Relaxed structures from a DFT study of Y on Ni's site at the 1/2⟨110⟩ edge dislocation in Ni (Fm-3m)

They can include metastable forms and reference structures, such as a clean host or a free molecule. Learned potentials proposed many of the starting structures, and made any amorphous part.

The defect in the dipole's cell (Ni743Y, net moment 475.4 μB), relaxed in RPBE with the first 506 atoms held:
744
Lattice="39.1815 0 0 0.065 24.6281 2.177 0 0 8.7077" pbc="T T T"
Ni 5.108 1.244 0.644
Ni 7.734 1.296 0.631
Ni 10.379 1.299 0.629
Ni 13.014 1.258 0.639
Ni 28.683 6.847 0.636
Ni 23.668 6.92 0.636
Ni 26.174 6.865 0.636
Ni 31.193 6.863 0.636
Ni 33.701 6.915 0.635
Ni 21.172 7.009 0.636
Ni 36.202 7.001 0.634
Ni 18.698 7.128 0.649
Ni 38.684 7.111 0.64
Ni 33.866 0.796 0.716
Ni 36.464 0.9 0.699
Ni 39.068 1.021 0.682
Ni 2.495 1.144 0.663
Ni 15.633 1.165 0.658
Ni 1.95 7.242 0.672
Ni 16.267 7.271 0.694
Ni 4.35 7.377 0.751
Ni 13.881 7.39 0.792
Ni 6.726 7.414 0.866
Ni 9.112 7.386 0.933
Ni 11.504 7.396 0.901
Ni 17.029 3.124 1.344
Ni 3.725 3.226 1.322
Ni 14.4 3.247 1.309
Ni 6.372 3.305 1.284
Ni 9.052 3.316 1.261
Ni 11.738 3.307 1.273
Ni 32.53 2.794 1.404
Ni 35.106 2.874 1.392
Ni 37.691 2.981 1.375
Ni 1.107 3.103 1.352
Ni 24.971 8.947 1.364
Ni 27.45 8.913 1.356
Ni 29.931 8.911 1.356
Ni 32.411 8.943 1.363
Ni 22.498 9.021 1.375
Ni 34.887 9.013 1.372
Ni 20.04 9.131 1.393
Ni 37.35 9.117 1.386
Ni 0.614 9.246 1.412
Ni 17.6 9.268 1.424
Ni 34.765 15.207 1.408
Ni 3.046 9.382 1.454
Ni 15.171 9.404 1.471
Ni 5.475 9.473 1.51
Ni 12.743 9.474 1.529
Ni 37.196 15.342 1.452
Ni 0.458 15.472 1.48
Ni 2.919 15.581 1.495
Ni 15.308 15.595 1.495
Ni 5.393 15.655 1.505
Ni 7.874 15.692 1.512
Ni 10.355 15.694 1.513
Ni 12.835 15.663 1.506
Ni 7.901 9.487 1.557
Ni 10.321 9.48 1.565
Ni 7.706 5.32 1.839
Ni 10.4 5.315 1.826
Ni 4.979 5.29 1.928
Ni 13.115 5.297 1.888
Ni 18.449 5.08 2.047
Ni 2.304 5.186 2.016
Ni 15.824 5.208 1.991
Ni 26.131 4.813 2.101
Ni 28.675 4.793 2.104
Ni 31.219 4.811 2.102
Ni 23.583 4.872 2.093
Ni 33.765 4.868 2.095
Ni 21.026 4.964 2.076
Ni 36.318 4.956 2.081
Ni 38.884 5.065 2.058
Ni 31.156 10.986 2.083
Ni 33.618 11.035 2.101
Ni 36.073 11.129 2.122
Ni 38.519 11.255 2.146
Ni 6.521 23.87 2.143
Ni 9.123 23.899 2.14
Ni 11.729 23.88 2.143
Ni 1.777 11.389 2.175
Ni 16.441 11.41 2.183
Ni 4.22 11.498 2.208
Ni 13.998 11.509 2.219
Ni 6.668 11.551 2.242
Ni 35.863 17.345 2.189
Ni 38.304 17.478 2.225
Ni 1.602 17.592 2.234
Ni 4.101 17.68 2.233
Ni 6.608 17.737 2.232
Ni 11.627 17.743 2.233
Ni 14.134 17.693 2.233
Ni 9.118 17.758 2.233
Ni 35.293 23.446 2.207
Ni 37.903 23.568 2.189
Ni 1.325 23.69 2.171
Ni 3.924 23.797 2.155
Ni 14.329 23.814 2.152
Ni 9.111 11.559 2.261
Ni 11.552 11.55 2.251
Ni 1.19 1.083 2.85
Ni 3.801 1.199 2.83
Ni 14.324 1.217 2.825
Ni 6.419 1.277 2.813
Ni 9.055 1.302 2.806
Ni 11.7 1.285 2.81
Ni 29.938 6.85 2.813
Ni 24.92 6.888 2.813
Ni 27.428 6.852 2.813
Ni 32.447 6.885 2.813
Ni 22.418 6.961 2.812
Ni 34.953 6.954 2.812
Ni 19.931 7.065 2.817
Ni 37.446 7.053 2.812
Ni 0.732 7.174 2.829
Ni 17.476 7.196 2.843
Ni 34.812 13.142 2.85
Ni 35.164 0.845 2.885
Ni 37.765 0.959 2.868
Ni 3.156 7.313 2.882
Ni 15.07 7.342 2.914
Ni 37.253 13.266 2.881
Ni 0.512 13.399 2.909
Ni 2.961 13.516 2.931
Ni 15.26 13.531 2.935
Ni 5.305 19.762 2.947
Ni 7.85 19.805 2.942
Ni 10.393 19.809 2.942
Ni 12.938 19.773 2.947
Ni 5.539 7.412 2.986
Ni 12.693 7.405 3.028
Ni 5.42 13.593 2.951
Ni 7.882 13.627 2.967
Ni 10.342 13.628 2.97
Ni 12.802 13.6 2.956
Ni 36.792 19.465 3.01
Ni 0.195 19.583 2.977
Ni 2.755 19.685 2.958
Ni 7.917 7.398 3.088
Ni 10.31 7.385 3.107
Ni 7.709 3.316 3.446
Ni 10.396 3.313 3.439
Ni 38.988 3.041 3.541
Ni 18.335 3.058 3.535
Ni 2.413 3.166 3.515
Ni 15.718 3.189 3.505
Ni 5.044 3.275 3.48
Ni 13.074 3.287 3.467
Ni 26.21 8.926 3.536
Ni 28.69 8.908 3.532
Ni 31.171 8.923 3.536
Ni 23.733 8.979 3.546
Ni 33.65 8.973 3.544
Ni 31.243 2.767 3.585
Ni 33.817 2.83 3.576
Ni 36.397 2.925 3.561
Ni 21.267 9.072 3.56
Ni 36.121 9.061 3.555
Ni 18.818 9.197 3.583
Ni 38.576 9.179 3.574
Ni 1.832 9.315 3.608
Ni 16.385 9.34 3.623
Ni 35.98 15.273 3.609
Ni 38.416 15.409 3.645
Ni 3.975 21.765 3.647
Ni 6.55 21.832 3.638
Ni 11.697 21.841 3.638
Ni 14.274 21.78 3.647
Ni 9.123 21.859 3.636
Ni 4.26 9.437 3.658
Ni 13.957 9.45 3.677
Ni 6.689 9.487 3.714
Ni 9.111 9.482 3.743
Ni 11.531 9.481 3.729
Ni 1.686 15.53 3.666
Ni 4.155 15.623 3.677
Ni 14.072 15.634 3.678
Ni 6.633 15.678 3.686
Ni 9.115 15.697 3.69
Ni 11.595 15.683 3.687
Ni 35.373 21.423 3.711
Ni 37.983 21.548 3.684
Ni 1.394 21.666 3.663
Ni 9.055 5.318 4.001
Ni 11.751 5.312 4.023
Ni 6.346 5.315 4.052
Ni 14.48 5.262 4.12
Ni 19.742 5.019 4.241
Ni 37.598 5.008 4.248
Ni 0.997 5.125 4.218
Ni 17.145 5.144 4.201
Ni 3.63 5.245 4.156
Ni 24.858 4.838 4.275
Ni 27.404 4.798 4.28
Ni 29.947 4.797 4.28
Ni 32.491 4.835 4.277
Ni 22.306 4.915 4.263
Ni 35.04 4.909 4.266
Ni 32.387 11.005 4.269
Ni 34.847 11.077 4.288
Ni 37.297 11.19 4.31
Ni 0.557 11.322 4.337
Ni 17.661 11.343 4.344
Ni 34.66 17.274 4.329
Ni 2.625 23.747 4.339
Ni 5.222 23.839 4.325
Ni 15.63 23.765 4.337
Ni 7.821 23.89 4.318
Ni 10.426 23.895 4.318
Ni 13.029 23.852 4.323
Ni 2.998 11.449 4.368
Ni 5.444 11.532 4.402
Ni 12.774 11.536 4.413
Ni 15.22 11.467 4.377
Ni 7.89 11.559 4.431
Ni 10.331 11.557 4.436
Ni 37.078 17.414 4.389
Ni 0.359 17.538 4.409
Ni 2.849 17.64 4.411
Ni 5.354 17.713 4.409
Ni 12.881 17.723 4.41
Ni 7.863 17.752 4.409
Ni 10.373 17.755 4.41
Ni 33.986 23.393 4.394
Ni 36.598 23.506 4.375
Ni 39.206 23.63 4.357
Ni 39.068 1.021 5.036
Ni 2.495 1.144 5.017
Ni 5.109 1.244 4.998
Ni 15.633 1.165 5.012
Ni 7.734 1.296 4.985
Ni 10.379 1.299 4.983
Ni 13.014 1.258 4.993
Ni 28.683 6.847 4.99
Ni 23.668 6.92 4.989
Ni 26.174 6.865 4.99
Ni 31.193 6.863 4.99
Ni 33.701 6.915 4.989
Ni 21.172 7.009 4.99
Ni 36.202 7.001 4.988
Ni 18.698 7.128 5.003
Ni 38.684 7.111 4.994
Ni 1.95 7.242 5.026
Ni 16.267 7.271 5.048
Ni 33.589 13.097 5.01
Ni 36.033 13.2 5.043
Ni 33.866 0.796 5.069
Ni 36.464 0.9 5.053
Ni 4.35 7.376 5.105
Ni 13.881 7.39 5.146
Ni 38.473 13.333 5.073
Ni 1.735 13.461 5.097
Ni 16.486 13.479 5.1
Ni 4.189 13.56 5.118
Ni 6.651 13.615 5.137
Ni 9.112 13.63 5.148
Ni 11.572 13.618 5.142
Ni 14.032 13.571 5.123
Ni 1.477 19.636 5.143
Ni 4.031 19.727 5.128
Ni 14.212 19.741 5.128
Ni 6.578 19.788 5.12
Ni 9.122 19.812 5.119
Ni 11.665 19.796 5.121
Ni 6.726 7.414 5.22
Ni 35.48 19.403 5.214
Ni 38.089 19.525 5.168
Ni 9.112 7.386 5.287
Ni 11.504 7.395 5.255
Ni 6.372 3.305 5.638
Ni 9.051 3.316 5.615
Ni 11.738 3.307 5.626
Ni 35.106 2.874 5.746
Ni 37.691 2.981 5.728
Ni 1.107 3.103 5.706
Ni 17.029 3.124 5.698
Ni 3.725 3.226 5.675
Ni 14.4 3.247 5.663
Ni 24.971 8.947 5.717
Ni 27.45 8.913 5.71
Ni 29.931 8.911 5.71
Ni 32.411 8.943 5.716
Ni 22.498 9.021 5.729
Ni 34.887 9.013 5.726
Ni 20.04 9.131 5.746
Ni 37.35 9.117 5.739
Ni 32.53 2.794 5.758
Ni 0.614 9.246 5.765
Ni 17.6 9.268 5.778
Ni 3.046 9.382 5.808
Ni 15.171 9.404 5.825
Ni 34.765 15.207 5.761
Ni 37.196 15.342 5.806
Ni 0.458 15.472 5.834
Ni 2.919 15.581 5.849
Ni 15.308 15.595 5.849
Ni 0.1 21.609 5.85
Ni 2.686 21.719 5.832
Ni 5.263 21.803 5.819
Ni 12.985 21.815 5.818
Ni 7.837 21.851 5.813
Ni 10.41 21.855 5.814
Ni 5.475 9.473 5.864
Ni 7.901 9.487 5.911
Ni 10.321 9.48 5.919
Ni 12.743 9.474 5.883
Ni 5.393 15.655 5.858
Ni 7.874 15.692 5.866
Ni 10.355 15.694 5.867
Ni 12.835 15.663 5.86
Ni 36.681 21.485 5.874
Ni 7.706 5.32 6.193
Ni 10.4 5.315 6.18
Ni 13.115 5.297 6.241
Ni 15.824 5.208 6.345
Ni 4.98 5.29 6.282
Ni 23.583 4.872 6.447
Ni 33.765 4.868 6.449
Ni 21.026 4.964 6.43
Ni 36.318 4.956 6.435
Ni 18.449 5.08 6.401
Ni 38.884 5.065 6.412
Ni 2.304 5.186 6.37
Ni 31.156 10.986 6.437
Ni 26.131 4.813 6.455
Ni 28.675 4.793 6.458
Ni 31.219 4.811 6.456
Ni 33.618 11.035 6.455
Ni 36.073 11.129 6.476
Ni 38.519 11.255 6.5
Ni 1.777 11.389 6.529
Ni 16.441 11.41 6.537
Ni 35.863 17.345 6.543
Ni 37.903 23.568 6.542
Ni 1.325 23.69 6.525
Ni 3.924 23.797 6.508
Ni 14.329 23.814 6.506
Ni 6.521 23.87 6.497
Ni 9.123 23.899 6.494
Ni 11.729 23.88 6.496
Ni 4.22 11.498 6.562
Ni 13.998 11.509 6.572
Ni 6.668 11.551 6.596
Ni 9.111 11.559 6.614
Ni 11.552 11.55 6.605
Ni 38.304 17.478 6.579
Ni 1.602 17.592 6.588
Ni 4.101 17.68 6.587
Ni 6.608 17.737 6.586
Ni 11.627 17.743 6.587
Ni 14.134 17.693 6.587
Ni 9.118 17.758 6.587
Ni 35.293 23.446 6.561
Ni 35.164 0.845 7.239
Ni 37.765 0.959 7.222
Ni 1.19 1.083 7.204
Ni 3.801 1.199 7.184
Ni 14.324 1.217 7.179
Ni 6.419 1.277 7.167
Ni 9.056 1.302 7.16
Ni 11.699 1.285 7.164
Ni 29.938 6.85 7.167
Ni 24.92 6.888 7.167
Ni 27.428 6.852 7.167
Ni 32.447 6.885 7.167
Ni 22.418 6.961 7.166
Ni 34.953 6.954 7.166
Ni 19.931 7.065 7.171
Ni 37.446 7.053 7.167
Ni 0.732 7.174 7.183
Ni 17.476 7.196 7.197
Ni 3.156 7.313 7.236
Ni 34.812 13.142 7.204
Ni 37.253 13.266 7.235
Ni 15.07 7.342 7.268
Ni 5.539 7.412 7.34
Ni 0.512 13.399 7.263
Ni 2.961 13.516 7.285
Ni 15.26 13.531 7.289
Ni 5.42 13.593 7.305
Ni 7.882 13.627 7.321
Ni 10.342 13.628 7.324
Ni 12.802 13.6 7.31
Ni 0.195 19.583 7.331
Ni 2.755 19.685 7.312
Ni 5.305 19.762 7.3
Ni 7.85 19.805 7.296
Ni 10.393 19.809 7.296
Ni 12.938 19.773 7.301
Ni 7.917 7.398 7.442
Ni 12.694 7.405 7.382
Ni 36.792 19.465 7.364
Ni 10.31 7.385 7.461
Ni 5.044 3.275 7.834
Ni 7.709 3.316 7.8
Ni 10.396 3.314 7.793
Ni 13.074 3.287 7.821
Ni 31.243 2.767 7.939
Ni 33.817 2.83 7.93
Ni 36.397 2.925 7.915
Ni 38.988 3.041 7.895
Ni 18.335 3.058 7.889
Ni 2.413 3.167 7.869
Ni 15.718 3.19 7.859
Ni 26.21 8.926 7.89
Ni 28.69 8.908 7.886
Ni 31.171 8.923 7.89
Ni 23.733 8.979 7.9
Ni 33.65 8.973 7.898
Ni 21.267 9.072 7.914
Ni 36.121 9.061 7.909
Ni 18.818 9.197 7.937
Ni 38.576 9.179 7.928
Ni 1.832 9.315 7.962
Ni 16.385 9.34 7.977
Ni 4.26 9.437 8.012
Ni 13.957 9.45 8.031
Ni 35.98 15.273 7.963
Ni 38.416 15.409 7.999
Ni 1.686 15.53 8.02
Ni 4.155 15.623 8.031
Ni 14.072 15.634 8.032
Ni 6.633 15.678 8.04
Ni 9.115 15.697 8.045
Ni 11.595 15.683 8.042
Ni 37.984 21.548 8.038
Ni 1.394 21.666 8.017
Ni 3.975 21.765 8.001
Ni 6.55 21.832 7.992
Ni 11.697 21.841 7.992
Ni 14.274 21.78 8.001
Ni 9.123 21.859 7.99
Ni 6.689 9.487 8.068
Ni 9.111 9.482 8.098
Ni 11.531 9.481 8.083
Ni 35.373 21.423 8.065
Ni 6.346 5.315 8.406
Ni 9.054 5.318 8.355
Ni 11.751 5.312 8.377
Ni 3.63 5.245 8.51
Ni 14.48 5.262 8.474
Ni 24.858 4.838 8.629
Ni 27.404 4.798 8.634
Ni 29.947 4.797 8.635
Ni 32.491 4.835 8.631
Ni 22.306 4.915 8.617
Ni 35.04 4.909 8.62
Ni 19.742 5.019 8.595
Ni 37.598 5.008 8.602
Ni 0.997 5.125 8.572
Ni 17.145 5.144 8.556
Ni 32.387 11.005 8.623
Ni 34.847 11.077 8.642
Ni 37.297 11.19 8.664
Ni 0.557 11.322 8.691
Ni 17.661 11.343 8.698
Ni 2.998 11.449 8.722
Ni 15.22 11.467 8.731
Ni 34.66 17.274 8.683
Ni 37.078 17.414 8.743
Ni 33.986 23.393 8.749
Ni 36.598 23.506 8.729
Ni 39.206 23.63 8.711
Ni 2.625 23.747 8.694
Ni 5.222 23.839 8.679
Ni 15.63 23.765 8.691
Ni 7.821 23.89 8.672
Ni 10.426 23.895 8.672
Ni 13.029 23.852 8.677
Ni 5.444 11.532 8.757
Ni 12.774 11.536 8.767
Ni 7.89 11.559 8.785
Ni 10.331 11.557 8.79
Ni 0.359 17.538 8.763
Ni 2.85 17.64 8.765
Ni 5.354 17.713 8.763
Ni 12.881 17.723 8.764
Ni 7.863 17.752 8.763
Ni 10.373 17.755 8.764
Ni 33.589 13.097 9.364
Ni 36.033 13.2 9.397
Ni 38.473 13.333 9.427
Ni 1.735 13.461 9.452
Ni 16.486 13.479 9.454
Ni 4.189 13.56 9.472
Ni 6.651 13.615 9.491
Ni 9.112 13.63 9.502
Ni 11.572 13.618 9.496
Ni 14.032 13.571 9.477
Ni 38.089 19.525 9.522
Ni 1.477 19.636 9.497
Ni 4.031 19.727 9.482
Ni 14.212 19.741 9.482
Ni 6.578 19.788 9.475
Ni 9.121 19.812 9.473
Ni 11.665 19.796 9.475
Ni 35.48 19.403 9.569
Ni 36.681 21.485 10.228
Ni 0.1 21.609 10.204
Ni 2.686 21.719 10.186
Ni 5.263 21.803 10.173
Ni 12.985 21.815 10.173
Ni 7.837 21.851 10.168
Ni 10.41 21.855 10.168
Ni 26.062 0.732 0.705
Ni 28.69 0.732 0.73
Ni 31.279 0.739 0.726
Ni 23.464 0.806 0.694
Ni 20.843 0.931 0.694
Ni 18.241 1.046 0.677
Ni 24.808 2.797 1.394
Ni 27.381 2.754 1.404
Ni 29.96 2.76 1.41
Ni 22.229 2.884 1.383
Ni 19.634 3 1.369
Ni 25.07 15.085 1.364
Ni 32.337 15.123 1.356
Ni 22.625 15.175 1.406
Ni 20.207 15.358 1.453
Ni 17.766 15.488 1.479
Ni 28.709 17.205 1.949
Ni 26.323 17.178 2.011
Ni 31.091 17.179 2.011
Ni 23.773 11.031 2.108
Ni 26.235 10.981 2.088
Ni 28.695 10.971 2.076
Ni 21.319 11.135 2.127
Ni 33.466 17.216 2.11
Ni 18.879 11.273 2.152
Ni 23.892 17.077 2.164
Ni 21.542 17.371 2.186
Ni 19.096 17.493 2.221
Ni 16.623 17.606 2.229
Ni 24.773 23.347 2.19
Ni 30.084 23.326 2.238
Ni 32.691 23.359 2.228
Ni 22.1 23.512 2.207
Ni 19.517 23.599 2.182
Ni 16.923 23.715 2.168
Ni 27.493 23.372 2.251
Ni 16.936 1.107 2.846
Ni 25.034 13.05 2.825
Ni 27.479 13.041 2.793
Ni 29.921 13.039 2.791
Ni 32.366 13.064 2.817
Ni 27.359 0.703 2.887
Ni 29.982 0.725 2.908
Ni 24.763 0.757 2.87
Ni 32.575 0.764 2.901
Ni 22.164 0.851 2.865
Ni 19.546 0.983 2.863
Ni 22.584 13.132 2.857
Ni 20.148 13.282 2.884
Ni 17.708 13.417 2.911
Ni 20.552 19.488 2.986
Ni 18.012 19.602 2.969
Ni 15.475 19.701 2.955
Ni 23.073 19.322 3.118
Ni 34.165 19.347 3.073
Ni 28.832 19.285 3.222
Ni 31.483 19.284 3.171
Ni 26.252 19.29 3.334
Ni 26.279 15.109 3.514
Ni 28.703 15.11 3.483
Ni 31.124 15.108 3.509
Ni 28.666 2.744 3.581
Ni 23.52 2.835 3.564
Ni 26.095 2.767 3.575
Ni 20.937 2.935 3.551
Ni 23.852 15.107 3.596
Ni 33.551 15.155 3.559
Ni 21.427 15.285 3.61
Ni 18.99 15.425 3.645
Ni 16.539 15.545 3.665
Ni 24.692 21.262 3.66
Ni 32.759 21.326 3.748
Ni 22.006 21.452 3.702
Ni 19.418 21.578 3.68
Ni 16.842 21.688 3.661
Ni 27.5 21.322 3.795
Ni 30.126 21.302 3.783
Ni 27.521 17.201 4.139
Ni 29.906 17.193 4.15
Ni 25.131 17.201 4.206
Ni 32.28 17.183 4.237
Ni 25.004 11.001 4.275
Ni 27.465 10.974 4.255
Ni 29.927 10.972 4.254
Ni 22.544 11.079 4.295
Ni 20.098 11.205 4.315
Ni 23.463 23.387 4.347
Ni 22.744 17.263 4.36
Ni 20.325 17.43 4.387
Ni 17.865 17.552 4.404
Ni 15.38 17.652 4.408
Ni 26.09 23.3 4.359
Ni 28.776 23.326 4.429
Ni 31.389 23.336 4.415
Ni 20.822 23.534 4.372
Ni 18.221 23.657 4.354
Ni 23.463 0.805 5.047
Ni 20.859 0.913 5.038
Ni 18.244 1.043 5.031
Ni 26.257 13.044 4.983
Ni 28.703 13.033 4.963
Ni 31.144 13.046 4.979
Ni 23.808 13.085 5.025
Ni 21.366 13.211 5.047
Ni 26.064 0.728 5.062
Ni 28.662 0.699 5.069
Ni 31.275 0.735 5.082
Ni 18.928 13.35 5.074
Ni 16.747 19.654 5.138
Ni 21.826 19.416 5.198
Ni 19.287 19.546 5.155
Ni 24.588 19.306 5.262
Ni 32.822 19.307 5.3
Ni 27.552 19.281 5.416
Ni 30.144 19.282 5.387
Ni 24.809 2.797 5.748
Ni 22.229 2.883 5.735
Ni 19.638 2.996 5.72
Ni 25.068 15.12 5.719
Ni 27.502 15.097 5.664
Ni 29.916 15.107 5.668
Ni 32.338 15.122 5.71
Ni 27.382 2.752 5.755
Ni 29.953 2.75 5.759
Ni 22.637 15.208 5.778
Ni 20.209 15.357 5.806
Ni 17.767 15.488 5.833
Ni 23.357 21.371 5.843
Ni 18.132 21.634 5.848
Ni 15.556 21.738 5.831
Ni 26.052 21.262 5.864
Ni 31.442 21.305 5.945
Ni 34.07 21.369 5.906
Ni 20.721 21.515 5.869
Ni 28.791 21.306 5.978
Ni 26.333 17.159 6.32
Ni 28.714 17.2 6.312
Ni 26.235 10.98 6.439
Ni 28.698 10.967 6.429
Ni 31.094 17.18 6.365
Ni 23.772 11.031 6.461
Ni 21.318 11.135 6.479
Ni 18.878 11.272 6.505
Ni 23.952 17.227 6.468
Ni 33.467 17.216 6.465
Ni 24.78 23.373 6.515
Ni 22.154 23.457 6.536
Ni 19.526 23.593 6.538
Ni 16.924 23.714 6.523
Ni 21.545 17.357 6.554
Ni 19.101 17.494 6.575
Ni 16.625 17.606 6.583
Ni 27.401 23.288 6.566
Ni 30.076 23.319 6.597
Ni 32.69 23.359 6.583
Ni 27.487 13.023 7.144
Ni 29.923 13.04 7.146
Ni 27.37 0.719 7.244
Ni 24.763 0.762 7.232
Ni 22.157 0.865 7.221
Ni 19.552 0.979 7.211
Ni 16.938 1.107 7.199
Ni 25.033 13.047 7.174
Ni 22.58 13.131 7.21
Ni 32.367 13.065 7.171
Ni 20.144 13.275 7.236
Ni 29.969 0.713 7.251
Ni 32.572 0.761 7.253
Ni 17.707 13.417 7.265
Ni 23.146 19.355 7.318
Ni 20.57 19.484 7.346
Ni 18.016 19.601 7.32
Ni 15.476 19.701 7.308
Ni 26.076 19.268 7.398
Ni 34.165 19.347 7.426
Ni 31.479 19.285 7.523
Ni 28.801 19.285 7.584
Ni 28.707 15.118 7.84
Ni 23.52 2.837 7.92
Ni 26.096 2.77 7.93
Ni 28.671 2.751 7.936
Ni 20.933 2.941 7.906
Ni 23.84 15.117 7.916
Ni 26.305 15.053 7.851
Ni 31.125 15.111 7.864
Ni 33.551 15.156 7.914
Ni 21.414 15.27 7.963
Ni 18.987 15.425 7.998
Ni 16.538 15.544 8.018
Ni 22.056 21.436 8.043
Ni 24.702 21.389 7.979
Ni 19.425 21.573 8.031
Ni 16.843 21.687 8.015
Ni 27.373 21.258 8.115
Ni 30.116 21.293 8.134
Ni 32.759 21.325 8.102
Ni 25.149 17.037 8.528
Ni 27.493 17.233 8.489
Ni 29.897 17.197 8.503
Ni 25.004 10.998 8.627
Ni 27.467 10.969 8.61
Ni 29.926 10.974 8.609
Ni 22.543 11.076 8.647
Ni 32.277 17.186 8.591
Ni 20.096 11.199 8.668
Ni 22.751 17.265 8.687
Ni 20.326 17.429 8.742
Ni 26.1 23.329 8.744
Ni 23.458 23.417 8.718
Ni 20.838 23.526 8.711
Ni 18.225 23.654 8.706
Ni 17.863 17.551 8.756
Ni 15.379 17.651 8.761
Ni 28.734 23.294 8.75
Ni 31.382 23.33 8.766
Ni 26.26 13.03 9.337
Ni 28.7 13.039 9.319
Ni 31.143 13.047 9.333
Ni 23.807 13.078 9.371
Ni 21.36 13.197 9.399
Ni 18.927 13.35 9.429
Ni 21.811 19.423 9.524
Ni 19.266 19.543 9.505
Ni 16.741 19.654 9.491
Y 24.698 19.325 9.714
Ni 30.169 19.281 9.732
Ni 32.83 19.308 9.651
Ni 27.553 19.296 9.772
Ni 27.492 15.112 10.015
Ni 29.913 15.108 10.023
Ni 20.702 21.518 10.213
Ni 18.126 21.635 10.2
Ni 15.554 21.739 10.185
Ni 28.809 21.309 10.306
Ni 31.448 21.307 10.298
Ni 26.236 21.408 10.349
Ni 34.072 21.37 10.26
Ni 23.24 21.474 10.257
